Relaxed structures: amorphous SiO2/HfO2 with an oxide layer of 75% Te and 25% Ti

Each slab has the added oxide between SiO2 below and HfO2 above. Learned potentials melted, quenched and relaxed it. DFT then relaxed only its middle, for up to 12 steps.

A slab (Hf24O112Si24Te6Ti2), relaxed in r2SCAN:
168
Lattice="10.5 0 0 0 10.5 0 0 0 30" pbc="T T F"
O 5.003 0.852 5.341
O 7.592 0.254 5.351
O 8.409 8.034 5.356
O 2.281 0.068 5.627
O 10.147 10.115 5.577
O 7.334 5.437 5.728
O 4.732 4.597 5.791
O 6.743 2.852 5.896
Si 8.635 9.6 5.878
Si 6.46 1.243 6.011
Si 3.574 0.929 6.139
O 3.147 2.494 6.094
O 2.041 4.934 6.064
O 9.927 5.965 6.161
Si 8.407 6.592 6.186
Si 6.264 4.363 6.346
Si 3.355 4.049 6.479
Si 0.918 10.482 6.525
Si 0.693 5.272 6.932
O 0.814 1.424 7.248
O 8.428 9.501 7.488
O 3.861 0.274 7.615
O 6.341 0.931 7.604
O 0.218 3.897 7.597
O 7.872 6.981 7.679
O 0.94 9.397 7.729
O 5.873 8.886 7.794
O 6.105 4.55 7.978
O 3.555 4.084 8.105
O 1.153 6.205 8.16
Si 7.405 8.448 8.183
Si 0.314 2.493 8.338
Si 5.293 10.36 8.256
O 9.287 2.164 8.731
Si 4.897 4.13 9.018
Si 0.846 9.422 9.386
O 4.725 5.652 9.628
Si 0.914 6.404 9.744
O 1.106 2.845 9.757
O 7.624 8.533 9.785
O 5.058 10.193 9.841
O 10.293 0.086 9.884
O 0.359 7.93 9.878
Si 9.217 1.29 10.135
O 2.233 9.82 10.085
O 5.074 3.107 10.231
O 10.412 5.189 10.252
O 2.286 6.243 10.602
O 7.919 0.502 10.684
Si 0.184 3.698 10.877
Si 3.885 6.19 10.877
Te 2.868 1.013 11.135
O 4.385 7.725 11.131
Si 7.706 9.429 11.135
O 9.529 2.547 11.17
Si 4.842 9.268 11.199
Si 4.825 3.49 11.858
O 6.286 9.308 11.91
O 4.237 5.016 11.971
O 3.873 10.215 12.098
O 8.769 8.876 12.2
O 1.394 0.959 12.329
O 0.821 4.005 12.338
O 3.77 2.388 12.362
O 6.276 3.371 12.572
O 1.571 8.938 13.062
O 8.675 4.463 13.265
Si 1.085 10.423 13.575
Si 7.142 4.07 13.765
Si 9.047 9.062 13.818
O 9.982 10.418 13.856
Te 10.293 3.602 13.955
O 3.596 6.758 13.951
Te 1.361 7.338 14.119
O 6.292 5.306 14.293
Te 5.351 7.055 14.439
O 9.949 7.812 14.35
O 7.69 9.196 14.674
O 1.851 0.376 14.898
O 7.44 2.987 14.943
O 0.424 4.939 14.994
O 4.689 9.182 14.995
Te 6.165 10.452 15.354
O 1.891 8.179 15.705
O 4.393 1 15.967
O 3.972 4.135 16.022
Hf 3.05 9.833 16.145
O 5.155 6.685 16.286
O 9.59 2.335 16.38
Si 8.003 2.72 16.45
O 7.19 1.424 16.967
Hf 3.603 2.493 17.089
O 6.209 9.655 17.05
Ti 4.284 5.392 17.268
O 2.253 0.821 17.48
O 1.659 3.316 17.473
O 7.703 3.936 17.454
O 2.491 5.964 17.622
Hf 0.311 1.583 17.818
Te 0.86 5.029 17.99
O 3.314 9.099 18.079
O 10.039 10.388 18.392
O 4.409 3.841 18.463
Hf 6.475 0.425 18.63
O 4.558 1.425 18.618
O 4.506 6.494 18.94
O 9.735 2.739 19.126
O 8.806 5.781 19.217
O 0.824 6.912 19.214
Hf 2.74 7.612 19.263
Hf 8.012 3.929 19.42
Hf 3.041 0.242 19.541
O 1.494 1.597 19.744
O 6.801 2.161 19.721
O 1.037 4.54 19.879
O 7.77 9.945 19.915
O 5.182 9.903 19.952
O 1.611 9.337 20.058
Hf 10.095 9.767 20.248
Hf 4.939 2.918 20.251
O 6.351 4.566 20.365
Hf 10.05 6.171 20.596
Hf 5.141 6.139 20.771
Hf 0.327 2.723 20.892
O 6.503 7.619 20.953
O 3.845 1.308 21.088
O 3.636 7.637 21.061
O 9.443 8.015 21.106
Ti 6.483 9.327 21.068
O 9.749 0.99 21.198
O 9.318 4.264 21.196
O 3.934 4.469 21.156
O 2.263 2.686 22.764
O 7.512 2.69 22.774
O 2.26 6.19 22.768
O 7.508 6.192 22.78
O 2.259 9.682 22.764
O 7.506 9.685 22.776
O 4.792 2.686 22.965
O 10.039 2.688 22.969
O 4.791 6.186 22.962
O 10.037 6.188 22.968
O 4.788 9.683 22.97
O 10.035 9.683 22.973
Hf 3.679 0.934 23.247
Hf 3.677 4.435 23.246
Hf 3.674 7.934 23.249
Hf 8.927 0.935 23.258
Hf 8.925 4.436 23.261
Hf 8.921 7.936 23.263
Hf 1.017 2.684 24.352
Hf 6.262 2.684 24.358
Hf 1.011 6.184 24.354
Hf 6.256 6.185 24.361
Hf 1.015 9.682 24.353
Hf 6.26 9.683 24.361
O 2.31 0.932 24.717
O 7.557 0.937 24.729
O 2.31 4.431 24.721
O 7.556 4.432 24.736
O 2.31 7.937 24.727
O 7.556 7.939 24.741
O 5.115 0.936 24.781
O 10.37 0.935 24.781
O 5.113 4.438 24.778
O 10.369 4.438 24.783
O 5.113 7.932 24.781
O 10.368 7.932 24.785

A slab (Hf24O112Si24Te6Ti2), relaxed in r2SCAN:
168
Lattice="10.5 0 0 0 10.5 0 0 0 30" pbc="T T F"
O 1.678 7.81 5.244
O 2.26 10.498 5.477
O 1.025 2.388 5.686
O 1.518 5.007 5.742
O 9.948 6.637 5.709
O 4.038 8.484 5.896
O 7.526 5.428 6.015
Si 1.042 6.544 6.025
Si 2.509 8.99 6.002
O 3.497 2.172 6.342
Si 2.102 1.363 6.352
O 5.747 3.474 6.417
O 9.637 4.157 6.435
O 5.216 6.1 6.377
O 5.687 0.768 6.502
Si 0.705 3.779 6.461
Si 9.001 5.64 6.563
Si 6.244 4.941 6.862
Si 4.938 7.596 6.904
Si 4.978 2.168 6.956
O 6.199 8.6 7.176
O 1.365 6.654 7.624
O 2.074 9.091 7.555
Si 6.011 10.142 7.643
O 1.629 1.094 7.9
O 0.963 3.523 8.064
O 8.922 6.267 8.055
O 7.383 0.137 8.311
O 4.189 7.248 8.273
O 9.574 1.588 8.36
O 6.573 4.87 8.469
Si 1.471 7.997 8.55
O 4.911 2.234 8.599
Si 0.591 2.062 8.704
O 4.709 10.22 8.669
O 10.448 8.305 8.977
Si 8.236 1.189 9.179
Si 9.467 7.054 9.35
O 7.461 2.576 9.401
Si 4.577 1.013 9.637
Si 6.914 4.02 9.827
Si 3.835 7.311 9.838
O 2.304 7.808 9.902
O 8.249 7.688 10.228
O 0.844 2.134 10.286
O 10.236 5.958 10.302
O 3.171 1.044 10.405
O 3.963 5.867 10.499
O 8.727 0.516 10.559
O 4.712 8.338 10.715
O 5.708 0.967 10.786
O 5.607 3.885 10.779
O 8.039 4.702 10.762
Si 2.221 2.135 11.137
O 2.97 3.559 11.074
Si 4.232 4.52 11.315
Si 9.362 5.274 11.508
Si 8.121 7.747 11.854
Si 8.7 0.269 12.144
Si 5.232 8.28 12.236
O 6.597 7.454 12.281
Si 5.812 0.807 12.39
O 8.573 9.178 12.423
O 10.085 4.196 12.457
O 8.974 6.532 12.482
O 7.382 1.032 12.735
O 1.885 1.783 12.657
O 5.408 9.774 12.769
O 9.982 0.782 12.932
O 4.341 4.824 12.915
O 4.776 1.73 13.217
O 4.169 7.542 13.221
Si 0.816 1.207 13.759
Te 0.583 4.469 14.203
Te 4.128 6.044 14.366
O 1.444 6.94 14.475
O 0.377 2.562 14.639
O 1.48 0.12 14.675
Te 4.114 0.811 14.908
O 5.933 5.939 14.902
O 5.966 0.509 15.217
O 9.589 4.675 15.314
Te 7.708 1.338 15.714
O 3.685 2.471 15.658
O 6.683 2.992 15.848
Te 1.482 8.19 15.827
O 3.426 8.224 15.897
O 1.475 4.426 16.217
Ti 6.375 4.714 16.34
Hf 10.201 3.603 17.033
O 4.715 4.76 17.016
O 7.601 0.039 17.082
O 4.181 0.127 17.159
O 8.807 2.199 17.18
Hf 3.041 3.614 17.151
O 1.318 6.999 17.302
Te 4.835 8.888 17.363
O 7.566 5.272 17.549
O 1.136 2.385 17.751
O 10.085 4.694 18.747
O 3.628 8.118 18.675
O 3.552 2.689 18.792
Hf 8.036 0.798 18.94
O 9.938 10.108 18.933
O 2.826 5.242 18.976
O 5.893 9.681 18.952
O 6.457 1.886 19.125
Hf 0.982 6.28 19.099
O 9.643 7.267 19.079
O 2.694 0.173 19.298
Hf 0.871 1.055 19.332
O 6.084 6.846 19.301
Hf 8.037 6.117 19.366
Hf 4.68 1.151 19.532
O 9.435 2.046 19.748
Ti 4.354 6.381 19.707
O 1.254 7.816 20.34
Hf 9.756 8.84 20.5
O 1.262 2.55 20.628
Hf 3.029 3.632 20.614
Hf 2.788 9.136 20.585
Hf 9.994 3.716 20.674
Hf 6.223 8.658 20.685
O 7.983 7.673 20.803
O 7.957 10.187 20.774
O 8.304 4.894 20.865
O 1 5.105 20.983
O 4.442 5.115 20.995
O 4.341 7.669 21.002
O 4.312 2.27 21.094
O 0.927 10.227 21.068
O 4.606 10.178 21.059
O 2.774 3.86 22.709
O 6.276 3.86 22.71
O 9.777 3.862 22.712
O 2.776 9.11 22.698
O 6.273 9.113 22.698
O 9.776 9.116 22.696
O 2.775 1.137 22.892
O 6.275 1.137 22.896
O 9.775 1.141 22.894
O 2.776 6.384 22.903
O 6.277 6.385 22.902
O 9.776 6.387 22.892
Hf 1.025 0.022 23.18
Hf 4.524 0.021 23.178
Hf 8.025 0.023 23.179
Hf 1.025 5.27 23.193
Hf 4.526 5.27 23.194
Hf 8.026 5.269 23.194
Hf 2.775 2.603 24.288
Hf 6.275 2.603 24.29
Hf 9.776 2.603 24.292
Hf 2.776 7.859 24.285
Hf 6.277 7.859 24.284
Hf 9.776 7.857 24.279
O 8.022 9.149 24.648
O 1.025 1.453 24.711
O 4.524 1.454 24.709
O 8.025 1.454 24.712
O 1.027 3.896 24.665
O 4.524 3.896 24.663
O 8.024 3.896 24.666
O 1.021 6.709 24.714
O 4.526 6.709 24.717
O 8.029 6.71 24.714
O 1.024 9.148 24.651
O 4.524 9.15 24.652

A slab (Hf24O112Si24Te6Ti2), relaxed in r2SCAN:
168
Lattice="10.5 0 0 0 10.5 0 0 0 30" pbc="T T F"
O 8.34 2.939 5.23
O 9.342 5.638 5.469
O 2.795 9.296 5.66
O 4.373 0.968 5.818
O 0.444 3.66 5.828
O 0.24 7.899 5.793
Si 9.357 4.074 5.916
O 2.63 5.498 5.934
O 7.881 7.636 6.19
O 5.598 9.187 6.24
Si 9.432 7.019 6.337
O 2.979 3.093 6.435
O 5.832 3.13 6.358
Si 4.148 9.952 6.365
O 5.072 6.774 6.527
Si 1.552 8.604 6.533
Si 7.42 2.819 6.638
Si 1.805 4.212 6.56
Si 4.413 2.364 6.666
Si 6.339 7.835 6.804
Si 3.541 6.37 6.982
O 8.438 3.956 7.314
O 2.469 7.542 7.397
O 0.802 9.751 7.396
O 7.462 1.465 7.571
O 9.897 6.681 7.877
O 1.189 4.68 8.016
O 3.784 10.035 7.958
O 4.423 2.023 8.254
O 3.766 5.393 8.257
O 6.7 7.83 8.382
Si 0.62 0.262 8.636
O 9.77 1.144 8.622
O 1.883 1.278 8.636
Si 3.447 0.871 8.819
Si 0.252 5.694 8.877
Si 8.202 1.289 9.026
O 9.738 4.716 9.714
O 5.902 5.562 9.682
O 7.809 2.653 9.799
Si 4.284 5.319 9.777
Si 6.705 6.986 9.777
O 1.12 6.399 10.033
O 7.721 0.121 10.076
O 0.702 10.083 10.087
O 3.739 3.904 10.331
O 8.17 6.611 10.346
O 3.765 1.107 10.415
O 3.792 6.558 10.669
O 6.077 7.987 10.845
Si 8.886 5.296 10.954
Si 4.095 2.545 11.147
Si 7.254 2.889 11.295
O 5.672 2.731 11.436
O 2.67 8.865 11.354
Si 1.146 9.397 11.456
Si 0.733 6.651 11.604
O 0.138 8.136 11.586
Si 7.622 0.153 11.733
O 7.852 4.324 11.721
Si 3.327 7.465 11.912
O 10.006 5.708 12.09
O 7.814 1.69 12.228
O 6.26 10 12.329
Si 6.024 8.376 12.411
O 8.831 9.848 12.388
O 2.056 6.627 12.54
O 3.269 2.495 12.552
O 0.85 10.234 12.836
O 4.529 7.929 12.889
O 7.16 7.649 13.26
O 4.351 4.973 13.595
Si 9.932 9.855 13.56
Te 3.767 3.391 14.211
O 9.976 8.349 14.209
Te 8.61 7.024 14.454
O 9.594 0.462 14.692
O 1.964 3.727 14.78
O 10.064 5.454 15.554
O 7.896 8.04 15.791
O 2.314 6.287 15.905
Ti 1.113 4.852 16.007
O 2.793 9.174 16.128
Te 8.959 1.165 16.385
Te 2.974 0.423 16.984
O 7.81 10.365 16.982
Te 2.739 7.559 17.194
O 0.016 0.614 17.268
Te 7.531 5.184 17.379
O 4.73 0.253 17.523
O 6.024 3.983 17.487
O 1.037 4.077 17.642
O 6.156 7.405 17.613
Ti 7.693 8.473 17.61
O 0.983 7.791 17.733
O 8.794 3.988 18.035
O 8.753 7.081 18.098
O 2.153 0.001 18.587
O 6.954 5.546 19.213
O 6.648 9.199 19.244
O 9.159 9.209 19.175
Hf 0.065 0.291 19.345
O 6.526 1.905 19.331
O 9.225 1.882 19.267
O 4.032 2.211 19.316
Hf 10.483 3.635 19.34
Hf 5.522 3.707 19.446
O 4.348 5.569 19.38
O 4.151 8.863 19.417
Hf 5.536 7.308 19.546
Hf 10.431 7.507 19.492
Hf 5.267 0.31 19.581
O 9.946 5.558 19.8
O 1.044 1.84 20.149
O 1.835 7.03 20.257
O 0.91 9.277 20.428
O 1.746 4.097 20.466
Hf 7.942 1.992 20.851
Hf 2.811 2.278 20.869
Hf 3.012 5.545 20.89
Hf 8.206 5.519 20.904
Hf 2.795 8.875 20.875
Hf 7.944 9.157 20.913
O 6.877 3.832 20.972
O 6.894 7.288 21.013
O 3.802 0.314 21.195
O 6.669 0.268 21.198
O 9.299 0.286 21.321
O 9.352 3.68 21.308
O 9.365 7.436 21.337
O 4.167 3.804 21.38
O 4.121 7.305 21.423
O 2.928 2.054 23.012
O 8.18 2.053 23.002
O 2.93 5.553 23.013
O 8.181 5.553 23.002
O 2.928 9.055 23.012
O 8.179 9.054 23.002
O 5.454 2.049 23.207
O 0.207 2.05 23.202
O 5.455 5.548 23.205
O 0.208 5.551 23.2
O 0.206 9.049 23.203
O 5.454 9.049 23.207
Hf 4.341 0.3 23.499
Hf 9.593 0.299 23.487
Hf 4.341 3.799 23.498
Hf 9.593 3.8 23.486
Hf 4.343 7.299 23.497
Hf 9.594 7.299 23.486
Hf 1.676 2.049 24.595
Hf 6.93 2.048 24.589
Hf 1.676 5.549 24.594
Hf 6.93 5.548 24.588
Hf 1.677 9.048 24.595
Hf 6.93 9.048 24.589
O 0.53 0.299 25.015
O 2.971 0.302 24.971
O 5.784 0.298 25.02
O 8.223 0.302 24.959
O 0.529 3.8 25.016
O 2.971 3.799 24.97
O 5.783 3.799 25.02
O 8.223 3.801 24.957
O 0.529 7.298 25.017
O 2.971 7.301 24.968
O 5.783 7.298 25.02
O 8.223 7.3 24.956

A slab (Hf24O112Si24Te6Ti2), relaxed in r2SCAN:
168
Lattice="10.5 0 0 0 10.5 0 0 0 30" pbc="T T F"
O 6.88 1.986 5.38
O 9.453 3.037 5.37
O 0.9 5.006 5.474
O 8.8 5.603 5.594
O 7.811 8.13 5.615
O 8.746 0.333 5.753
O 3.539 5.602 5.771
O 6.226 5.941 5.873
O 4.389 0.881 6.032
Si 8.409 1.913 5.956
Si 9.922 4.499 5.99
O 1.839 7.519 5.984
O 4.967 3.49 6.079
Si 2.026 5.938 6.237
Si 7.684 6.596 6.217
Si 5.539 1.998 6.303
O 10.185 8.838 6.303
O 2.057 10.131 6.285
Si 4.941 5.082 6.39
Si 8.664 9.329 6.364
Si 1.22 8.806 6.727
Si 3.386 0.126 7.074
O 8.416 2.32 7.527
O 10.035 4.465 7.619
O 5.978 1.661 7.849
O 1.813 5.718 7.838
O 7.998 6.759 7.831
O 3.985 9.291 7.76
O 8.048 9.364 7.884
O 4.933 5.23 7.993
O 3.024 1.074 8.317
O 1.264 8.725 8.348
O 1.68 3.224 8.416
Si 0.859 4.606 8.533
O 5.887 7.891 8.542
Si 7.259 2.281 8.642
Si 7.469 8.053 8.683
Si 4.512 8.521 9.061
Si 2.781 2.369 9.197
O 6.702 3.696 9.268
Si 5.211 4.371 9.325
O 10.293 0.096 9.455
O 4.138 3.179 9.453
O 3.504 7.365 9.574
O 7.885 1.403 9.846
Si 0.71 9.266 9.775
O 0.468 4.899 10.053
O 7.751 8.03 10.269
O 4.969 9.44 10.319
Si 9.242 0.805 10.486
O 10.252 8.166 10.502
O 2.171 1.968 10.61
O 4.939 5.377 10.579
Si 3.796 6.502 10.916
O 1.798 9.601 10.927
O 10.039 1.987 11.252
Si 8.885 8.531 11.311
O 2.447 5.825 11.482
O 8.811 10.139 11.537
Si 1.009 5.089 11.56
Si 1.078 2.158 11.767
Si 4.895 9.116 11.921
O 4.36 7.538 12.031
O 1.189 3.67 12.337
O 10.423 5.929 12.363
O 3.789 10.165 12.438
Si 2.178 10.061 12.471
O 1.446 0.992 12.803
O 8.764 7.85 12.788
O 6.243 9.198 12.774
O 7.891 5.385 13.182
Si 9.175 6.324 13.305
Te 5.887 5.464 13.641
O 1.756 9.083 13.677
O 3.889 5.318 14.267
Hf 7.017 9.107 14.649
Te 7.665 1.778 14.688
O 6.067 7.023 14.709
O 6.108 0.739 14.786
O 6.18 3.992 14.794
Te 2.439 6.342 14.843
O 9.793 6.287 14.799
O 8.536 0.1 14.862
O 3.571 0.27 15.033
Ti 2.369 9.591 15.435
O 3.354 7.796 15.58
O 1.009 0.483 15.896
O 8.206 8.043 15.88
O 5.783 9.143 16.221
O 7.485 2.347 16.472
O 2.123 5.394 16.465
O 0.837 8.489 16.454
Hf 4.864 0.506 16.612
O 9.65 4.343 16.553
O 7.332 5.634 16.602
Te 9.052 6.403 16.583
O 4.679 2.532 16.707
Ti 5.857 3.838 16.734
Te 0.59 3.227 16.894
Hf 5.804 7.205 16.974
Te 10.326 9.991 16.952
O 4.812 5.349 17.055
O 3.279 9.985 17.342
O 9.929 1.917 17.657
O 6.152 0.649 18.332
Hf 3.103 5.671 18.295
O 4.162 7.452 18.307
O 6.484 3.55 18.523
O 1.208 3.974 18.547
O 7.039 7.491 18.466
Hf 7.983 2.039 18.588
O 0.84 10.081 18.634
O 1.759 7.089 18.91
Hf 2.774 8.958 18.963
O 8.606 0.494 19.666
O 3.979 4.524 19.651
O 8.871 3.285 19.811
O 9.372 6.017 19.842
O 4.063 9.951 20.012
Hf 7.771 7.216 20.229
Hf 5.877 0.047 20.261
Hf 5.681 3.906 20.346
Hf 0.169 3.665 20.371
Hf 0.416 7.103 20.419
O 9.408 8.548 20.411
Hf 10.341 10.441 20.426
O 0.854 1.826 20.759
O 6.376 1.978 20.786
O 1.459 8.96 20.82
O 1.278 5.325 20.937
O 6.729 5.495 20.856
O 6.757 8.898 20.898
O 0.111 0.155 22.52
O 5.362 0.158 22.524
O 0.11 3.65 22.516
O 5.361 3.655 22.524
O 0.108 7.154 22.516
O 5.361 7.155 22.523
O 2.641 0.154 22.715
O 7.891 0.16 22.718
O 2.641 3.657 22.711
O 7.889 3.657 22.718
O 2.64 7.155 22.716
O 7.89 7.158 22.723
Hf 1.526 1.904 22.997
Hf 6.775 1.908 23.007
Hf 1.528 5.404 22.998
Hf 6.778 5.407 23.008
Hf 1.528 8.905 23
Hf 6.779 8.909 23.006
Hf 4.113 0.155 24.107
Hf 9.365 0.157 24.107
Hf 4.111 3.655 24.107
Hf 9.365 3.655 24.105
Hf 4.114 7.154 24.108
Hf 9.368 7.155 24.108
O 0.163 1.906 24.476
O 2.968 1.907 24.523
O 5.411 1.905 24.484
O 8.22 1.908 24.532
O 0.163 5.403 24.473
O 2.969 5.405 24.528
O 5.412 5.406 24.482
O 8.222 5.406 24.534
O 0.164 8.9 24.476
O 2.969 8.906 24.529
O 5.412 8.905 24.479
O 8.222 8.911 24.533

A slab (Hf24O112Si24Te6Ti2), relaxed in r2SCAN:
168
Lattice="10.5 0 0 0 10.5 0 0 0 30" pbc="T T F"
O 8.882 0.385 5.08
O 0.942 1.291 5.173
O 3.593 0.827 5.307
O 0.524 9.231 5.302
O 6.196 0.616 5.392
O 0.556 6.672 5.534
Si 10.387 0.167 5.66
O 2.601 3.229 5.815
Si 7.65 1.052 5.926
Si 2.325 1.642 5.916
O 7.774 2.646 5.873
O 9.667 4.363 6.031
O 2.803 8.039 6.039
O 5.389 7.23 6.222
Si 1.197 8.036 6.155
Si 4.857 0.524 6.291
O 7.023 5.058 6.296
O 4.294 5.002 6.627
Si 0.125 5.529 6.601
Si 8.195 3.984 6.652
Si 5.708 5.776 6.884
Si 4.173 8.086 6.899
Si 2.924 4.26 7.03
O 4.696 9.592 6.992
O 10.269 0.291 7.27
O 1.544 5.079 7.261
O 7.701 0.554 7.478
O 2.305 1.253 7.519
O 4.858 1.587 7.548
O 9.619 6.216 7.694
O 0.794 8.129 7.752
O 8.339 3.732 8.249
O 8.791 8.791 8.174
Si 8.999 10.402 8.18
Si 3.509 1.893 8.426
O 3.242 3.494 8.435
O 3.883 7.493 8.393
Si 9.894 7.629 8.431
O 5.988 5.991 8.471
Si 5.057 6.963 9.375
O 9.252 0.471 9.649
O 5.911 8.259 9.835
O 3.401 1.282 9.922
Si 8.644 3.9 9.863
O 9.912 7.343 9.987
O 8.026 5.357 10.335
O 10.196 3.992 10.491
O 7.971 2.562 10.573
O 4.386 6.114 10.557
Si 8.326 0.983 10.867
Si 8.806 6.66 10.973
O 7.093 10.402 11.004
O 1.826 5.547 11.204
Si 6.612 8.841 11.172
O 7.894 7.885 11.471
Si 3.315 1.31 11.56
Si 0.408 4.891 11.689
Si 3.279 6.082 11.729
O 4.452 2.463 11.939
O 9.823 6.061 12.054
O 3.619 10.295 12.125
O 9.249 0.895 12.204
O 1.979 1.751 12.343
O 3.164 7.593 12.329
O 5.574 8.642 12.371
O 3.812 4.982 12.82
Si 4.041 8.912 12.86
Si 4.315 3.488 13.189
O 0.609 4.342 13.221
O 6.978 5.867 13.404
Te 9.595 9.936 13.429
Te 7.556 4.178 13.73
O 0.813 10.359 13.914
O 5.697 3.494 14.095
Ti 1.822 1.489 14.298
O 3.398 2.758 14.315
O 5.904 0.53 14.439
O 4.036 8.833 14.472
Te 0.854 5.873 14.561
O 9.672 6.596 14.601
O 8.728 0.397 14.742
O 6.928 8.546 14.842
Te 5.59 7.266 15.063
O 0.755 2.425 15.274
O 8.219 4.285 15.45
O 2.947 0.62 15.6
Hf 4.759 1.797 15.642
Te 7.06 10.428 15.817
O 6.773 1.952 16.245
O 0.406 5.015 16.162
O 1.897 7.899 16.158
O 6.801 6.372 16.377
Hf 8.861 6.014 16.634
O 4.792 7.838 16.747
Hf 3.282 9.358 16.704
O 5.132 0.073 16.924
O 4.394 3.294 16.917
O 9.773 7.827 16.884
Ti 0.119 3.153 16.962
O 9.439 1.919 17.305
Si 0.789 7.991 17.369
O 9.126 4.355 17.886
O 1.243 9.487 17.926
Hf 7.624 2.614 17.959
O 1.389 3.007 18.201
Hf 6.003 6.66 18.292
O 4.301 5.679 18.418
O 1.065 6.812 18.449
O 7.651 0.616 18.537
O 8.129 6.553 18.515
O 6.465 4.386 18.564
Te 4.559 3.768 18.725
O 3.583 9.793 18.708
O 6.419 8.558 18.786
O 5.646 1.96 18.983
Hf 5.526 10.43 19.055
O 8.241 2.846 19.945
Hf 1.58 10.08 19.882
Hf 8.517 4.97 19.99
O 9.684 9.474 19.977
Hf 8.175 8.156 20.062
Hf 8.704 0.837 20.241
Hf 1.343 2.961 20.204
O 0.192 1.27 20.294
O 2.714 1.293 20.294
Hf 1.079 6.314 20.336
O 10.456 4.433 20.395
O 2.487 4.753 20.426
O 6.786 6.427 20.506
O 9.586 6.726 20.538
O 2.09 8.227 20.536
O 7.005 10.031 20.644
O 4.491 9.995 21.476
O 4.525 3.026 21.625
O 4.374 6.524 21.736
O 7.882 1.322 22.139
O 7.848 4.624 22.063
O 7.859 8.206 22.147
Hf 3.458 1.247 22.239
Hf 3.378 8.256 22.225
O 2.021 2.948 22.271
Hf 3.462 4.764 22.267
O 1.935 6.465 22.297
O 2.022 10.08 22.255
Hf 6.354 2.996 22.537
Hf 6.353 6.5 22.537
Hf 6.353 9.997 22.54
O 5.463 1.247 23.162
O 9.938 2.987 23.193
O 5.465 4.748 23.155
O 9.938 6.493 23.196
O 5.463 8.247 23.163
O 9.937 9.991 23.205
Hf 8.875 1.245 23.909
Hf 8.877 4.746 23.897
Hf 8.875 8.246 23.905
O 2.516 1.243 24.083
Hf 1.189 2.992 24.13
O 2.518 4.747 24.081
Hf 1.19 6.494 24.132
O 2.52 8.246 24.093
Hf 1.19 9.991 24.135
O 7.661 2.995 24.256
O 7.659 6.489 24.252
O 7.659 9.991 24.262
O 0.15 1.246 24.979
O 0.15 4.74 24.969
O 0.149 8.24 24.977
